Relaxed structures from a DFT study of interstitial Li at the coherent twin boundary on (111) in ZnSe (F-43m)

They can include metastable forms and reference structures, such as a clean host or a free molecule. Learned potentials proposed many of the starting structures, and made any amorphous part.

A guest at one site (LiSe120Zn120, charge +1), relaxed in r2SCAN:
241
Lattice="12.0207 -6.9402 0 0 13.8803 0 0 0 32.7394" pbc="T T T"
Se 6.012 -3.469 2.435
Se 10.017 -3.47 2.434
Se 0 0 2.434
Se 4.007 0 2.434
Se 8.014 -0.001 2.435
Se 2.004 3.471 2.434
Se 6.011 3.47 2.434
Se 10.016 3.471 2.435
Se 0.001 6.941 2.435
Se 4.006 6.941 2.435
Se 8.014 6.939 2.435
Se 2.004 10.41 2.434
Zn 8.014 -4.628 3.241
Zn 2.004 -1.157 3.239
Zn 6.01 -1.156 3.244
Zn 10.019 -1.156 3.241
Zn 0 2.314 3.239
Zn 4.007 2.314 3.239
Zn 8.013 2.312 3.241
Zn 2.004 5.784 3.244
Zn 6.009 5.784 3.241
Zn 10.017 5.784 3.244
Zn -0.001 9.255 3.241
Zn 4.008 9.255 3.241
Se 2.004 -1.157 5.702
Se 6.011 -1.157 5.707
Se 10.021 -1.156 5.702
Se 0 2.314 5.702
Se 4.007 2.314 5.702
Se 8.013 2.311 5.702
Se 12.019 2.316 5.702
Se 2.004 5.784 5.707
Se 6.007 5.784 5.702
Se 10.017 5.783 5.707
Se 4.009 9.256 5.702
Se 8.015 9.251 5.702
Zn 10.019 -5.782 6.514
Zn 4.006 -2.312 6.514
Zn 8.019 -2.316 6.506
Zn 2.004 1.157 6.504
Zn 6.009 1.158 6.515
Zn 10.017 1.157 6.514
Zn 0 4.625 6.515
Zn 4.007 4.625 6.515
Zn 8.009 4.624 6.506
Zn 2.004 8.102 6.506
Zn 6.011 8.097 6.514
Zn 0.002 11.568 6.514
Se 10.022 -5.78 8.989
Se 4.003 -2.311 8.989
Se 8.025 -2.32 8.975
Se 2.004 1.157 8.98
Se 6.006 1.16 8.989
Se 10.018 1.157 8.986
Se 0 4.622 8.989
Se 4.008 4.622 8.989
Se 8.003 4.621 8.975
Se 2.004 8.11 8.975
Se 6.011 8.097 8.986
Se 0.005 11.57 8.989
Zn 6.021 -1.162 9.755
Zn 10.019 -1.154 9.795
Zn 2.004 -1.148 9.79
Zn 0.008 2.309 9.79
Zn 3.999 2.309 9.79
Zn 8.016 2.311 9.795
Zn 12.018 2.314 9.795
Zn 2.004 5.795 9.755
Zn 6.009 5.786 9.795
Zn 10.007 5.778 9.755
Zn 4.01 9.254 9.795
Zn 8.012 9.252 9.795
Se 6.09 -1.202 12.224
Se 9.938 5.738 12.224
Se 2.004 5.876 12.224
Se 8.031 -4.638 12.257
Se 10.036 -1.165 12.257
Se 2.004 -1.127 12.28
Se 0.026 2.299 12.28
Se 3.981 2.299 12.28
Se 7.998 2.302 12.257
Se 12.019 2.334 12.257
Se 5.993 5.775 12.257
Se 4.009 9.274 12.257
Zn 4.154 -0.084 13.022
Zn 2.004 3.64 13.022
Zn 11.875 6.856 13.022
Zn 10.017 -3.47 13.093
Zn 8.051 0.003 13.092
Zn 12.001 0.032 13.092
Zn 10.001 3.437 13.092
Zn 6.011 3.471 13.093
Zn 7.977 6.943 13.092
Zn 4.028 6.972 13.092
Zn 2.004 10.41 13.093
Zn 6.028 10.377 13.092
Li 2.004 1.157 13.903
Se 6.008 -3.467 15.537
Se 10.012 -3.466 15.537
Se 0.023 0.013 15.515
Se 3.985 0.013 15.515
Se 8.011 0.001 15.537
Se 2.004 3.445 15.516
Se 6.016 3.474 15.537
Se 10.02 3.473 15.537
Se 0.001 6.937 15.537
Se 4.006 6.937 15.537
Se 8.018 6.942 15.537
Se 2.004 10.405 15.537
Zn 10.012 -5.771 16.361
Zn 8.007 -2.309 16.37
Zn 12.008 -2.314 16.361
Zn 6.016 1.169 16.361
Zn 10.018 1.157 16.37
Zn 4.02 4.626 16.361
Zn 8.021 4.631 16.37
Zn 2.004 8.09 16.37
Zn 6.011 8.097 16.37
Zn 0.008 11.557 16.361
Zn 4 11.557 16.361
Zn 2.004 1.157 16.538
Se 4.01 -2.31 18.804
Se 8.015 -2.314 18.811
Se 6.009 1.154 18.804
Se 10.018 1.157 18.811
Se 0.004 4.628 18.804
Se 4.003 4.628 18.804
Se 8.013 4.626 18.811
Se 12.019 4.63 18.804
Se 2.004 8.099 18.811
Se 6.011 8.097 18.811
Se 10.019 8.094 18.804
Se 2.004 1.157 18.908
Zn 8.014 -4.627 19.636
Zn 6.014 -1.158 19.641
Zn 10.018 -1.155 19.636
Zn 8.015 2.313 19.636
Zn 2.004 5.788 19.641
Zn 6.01 5.785 19.636
Zn 10.014 5.782 19.641
Zn -0.001 9.254 19.636
Zn 4.008 9.254 19.636
Zn 11.989 -4.608 19.662
Zn 4.039 2.332 19.662
Zn 2.004 12.687 19.662
Se 8.015 -4.627 22.08
Se 12.016 -4.624 22.097
Se 6.011 -1.157 22.082
Se 10.018 -1.157 22.08
Se 4.012 2.316 22.097
Se 8.013 2.313 22.08
Se 2.004 5.784 22.082
Se 6.01 5.783 22.08
Se 10.017 5.783 22.082
Se 0 9.255 22.08
Se 4.007 9.255 22.08
Se 2.004 12.718 22.097
Zn 6.011 -3.471 22.911
Zn 10.011 -3.466 22.92
Zn 4.011 -0.002 22.917
Zn 8.015 0.001 22.911
Zn 2.004 3.475 22.917
Zn 6.017 3.474 22.92
Zn 10.017 3.469 22.911
Zn -0.001 6.941 22.911
Zn 4.008 6.941 22.911
Zn 8.012 6.941 22.911
Zn 12.017 6.938 22.917
Zn 2.004 10.403 22.92
Se 6.01 -3.47 25.362
Se 10.015 -3.469 25.369
Se 0 0 25.367
Se 4.007 0 25.367
Se 8.014 0 25.362
Se 2.003 3.471 25.367
Se 6.012 3.471 25.369
Se 10.017 3.47 25.362
Se 0 6.94 25.362
Se 4.007 6.94 25.362
Se 8.014 6.941 25.362
Se 2.003 10.408 25.369
Zn 2.004 -1.158 26.188
Zn 6.012 -1.157 26.186
Zn 10.017 -1.155 26.187
Zn -0.001 2.314 26.188
Zn 4.008 2.314 26.188
Zn 8.016 2.313 26.187
Zn 12.019 2.312 26.187
Zn 2.004 5.785 26.186
Zn 6.011 5.786 26.187
Zn 10.016 5.783 26.186
Zn 4.008 9.252 26.187
Zn 8.012 9.253 26.187
Se 8.013 -4.627 28.635
Se 2.003 -1.157 28.636
Se 6.011 -1.157 28.635
Se 10.017 -1.156 28.635
Se 0 2.313 28.636
Se 4.007 2.313 28.636
Se 8.014 2.313 28.635
Se 2.003 5.784 28.635
Se 6.01 5.784 28.636
Se 10.017 5.783 28.635
Se -0.001 9.253 28.635
Se 4.007 9.253 28.636
Zn 10.017 -5.784 29.451
Zn 4.007 -2.313 29.451
Zn 8.014 -2.314 29.45
Zn 2.003 1.157 29.451
Zn 6.011 1.156 29.451
Zn 10.017 1.157 29.453
Zn 0 4.627 29.451
Zn 4.007 4.627 29.451
Zn 8.013 4.627 29.45
Zn 2.003 8.097 29.45
Zn 6.01 8.097 29.453
Zn 0 11.567 29.451
Se 10.017 -5.784 31.904
Se 4.007 -2.313 31.904
Se 8.014 -2.313 31.904
Se 2.003 1.157 31.905
Se 6.011 1.157 31.904
Se 10.017 1.157 31.906
Se 0 4.627 31.904
Se 4.007 4.627 31.904
Se 8.014 4.627 31.904
Se 2.003 8.097 31.904
Se 6.01 8.097 31.906
Se 0 11.567 31.904
Zn 6.011 -3.47 32.716
Zn 10.017 -3.47 32.715
Zn 0 0 32.716
Zn 4.007 0 32.716
Zn 8.014 0 32.716
Zn 2.003 3.471 32.716
Zn 6.01 3.47 32.715
Zn 10.017 3.471 32.716
Zn 0.001 6.94 32.716
Zn 4.006 6.94 32.716
Zn 8.014 6.94 32.716
Zn 2.003 10.411 32.715
